Relaxed structures: ZnInAsTe

In ZnInAsTe, every As atom was replaced by P, Sb or Bi. Each began in the structure of ZnInAsTe, and the atoms and the lattice relaxed within its symmetry.

ZnInAsTe (R3m), relaxed in r2SCAN (VASP):
{"group": "R3m", "cell": {"a": 4.322, "c": 21.217}, "sites": [["As", "3a", 0, 0, 0.8851], ["In", "3a", 0, 0, 0.5126], ["Te", "3a", 0, 0, 0.3775], ["Zn", "3a", 0, 0, 0.9997]]}

ZnInAsTe (R3m), relaxed in PBEsol (VASP):
{"group": "R3m", "cell": {"a": 4.302, "c": 21.094}, "sites": [["As", "3a", 0, 0, 0.1148], ["In", "3a", 0, 0, 0.4878], ["Te", "3a", 0, 0, 0.6229], ["Zn", "3a", 0, 0, 0.9998]]}

ZnInAsTe (R3m), relaxed in optPBE-vdW (VASP):
{"group": "R3m", "cell": {"a": 4.396, "c": 21.573}, "sites": [["As", "3a", 0, 0, 0.1149], ["In", "3a", 0, 0, 0.4877], ["Te", "3a", 0, 0, 0.6226], ["Zn", "3a", 0, 0, 0]]}

ZnInAsTe (R3m), relaxed in LDA (SIESTA):
{"group": "R3m", "cell": {"a": 4.288, "c": 20.988}, "sites": [["As", "3a", 0, 0, 0.1151], ["In", "3a", 0, 0, 0.4876], ["Te", "3a", 0, 0, 0.6226], ["Zn", "3a", 0, 0, 0]]}

ZnInPTe (R3m), relaxed in optPBE-vdW (VASP):
{"group": "R3m", "cell": {"a": 4.301, "c": 21.201}, "sites": [["In", "3a", 0, 0, 0.4851], ["P", "3a", 0, 0, 0.1151], ["Te", "3a", 0, 0, 0.6219], ["Zn", "3a", 0, 0, 0.0031]]}

ZnInPTe (R3m), relaxed in LDA (SIESTA):
{"group": "R3m", "cell": {"a": 4.205, "c": 20.653}, "sites": [["In", "3a", 0, 0, 0.5151], ["P", "3a", 0, 0, 0.8847], ["Te", "3a", 0, 0, 0.3782], ["Zn", "3a", 0, 0, 0.9968]]}

ZnInSbTe (R3m), relaxed in PBEsol (VASP):
{"group": "R3m", "cell": {"a": 4.473, "c": 21.807}, "sites": [["In", "3a", 0, 0, 0.4929], ["Sb", "3a", 0, 0, 0.1143], ["Te", "3a", 0, 0, 0.6233], ["Zn", "3a", 0, 0, 0.9947]]}

ZnInSbTe (R3m), relaxed in optPBE-vdW (VASP):
{"group": "R3m", "cell": {"a": 4.577, "c": 22.287}, "sites": [["In", "3a", 0, 0, 0.5075], ["Sb", "3a", 0, 0, 0.8853], ["Te", "3a", 0, 0, 0.3771], ["Zn", "3a", 0, 0, 0.0049]]}

ZnInSbTe (R3m), relaxed in LDA (SIESTA):
{"group": "R3m", "cell": {"a": 4.455, "c": 21.693}, "sites": [["In", "3a", 0, 0, 0.4927], ["Sb", "3a", 0, 0, 0.1146], ["Te", "3a", 0, 0, 0.6232], ["Zn", "3a", 0, 0, 0.9947]]}

ZnInBiTe (R3m), relaxed in PBEsol (VASP):
{"group": "R3m", "cell": {"a": 4.542, "c": 22.184}, "sites": [["Bi", "3a", 0, 0, 0.8862], ["In", "3a", 0, 0, 0.5047], ["Te", "3a", 0, 0, 0.3761], ["Zn", "3a", 0, 0, 0.0077]]}

ZnInBiTe (R3m), relaxed in optPBE-vdW (VASP):
{"group": "R3m", "cell": {"a": 4.655, "c": 22.687}, "sites": [["Bi", "3a", 0, 0, 0.1142], ["In", "3a", 0, 0, 0.4948], ["Te", "3a", 0, 0, 0.6234], ["Zn", "3a", 0, 0, 0.9927]]}

ZnInBiTe (R3m), relaxed in LDA (SIESTA):
{"group": "R3m", "cell": {"a": 4.524, "c": 22.054}, "sites": [["Bi", "3a", 0, 0, 0.886], ["In", "3a", 0, 0, 0.5049], ["Te", "3a", 0, 0, 0.3762], ["Zn", "3a", 0, 0, 0.0078]]}

ZnInSbTe (R3m), held on the lattice of ZnInAsTe, relaxed in r2SCAN (VASP):
{"group": "R3m", "cell": {"a": 4.322, "c": 21.215}, "sites": [["In", "3a", 0, 0, 0.5062], ["Sb", "3a", 0, 0, 0.8864], ["Te", "3a", 0, 0, 0.3763], ["Zn", "3a", 0, 0, 0.0059]]}

ZnInSbTe (R3m), held on the lattice of ZnInAsTe, relaxed in PBEsol (VASP):
{"group": "R3m", "cell": {"a": 4.302, "c": 21.09}, "sites": [["In", "3a", 0, 0, 0.494], ["Sb", "3a", 0, 0, 0.1134], ["Te", "3a", 0, 0, 0.6241], ["Zn", "3a", 0, 0, 0.9937]]}

ZnInSbTe (R3m), held on the lattice of ZnInAsTe, relaxed in optPBE-vdW (VASP):
{"group": "R3m", "cell": {"a": 4.397, "c": 21.57}, "sites": [["In", "3a", 0, 0, 0.4936], ["Sb", "3a", 0, 0, 0.1138], ["Te", "3a", 0, 0, 0.6235], ["Zn", "3a", 0, 0, 0.9942]]}

ZnInSbTe (R3m), held on the lattice of ZnInAsTe, relaxed in LDA (SIESTA):
{"group": "R3m", "cell": {"a": 4.289, "c": 20.987}, "sites": [["In", "3a", 0, 0, 0.5063], ["Sb", "3a", 0, 0, 0.8862], ["Te", "3a", 0, 0, 0.3762], ["Zn", "3a", 0, 0, 0.0061]]}
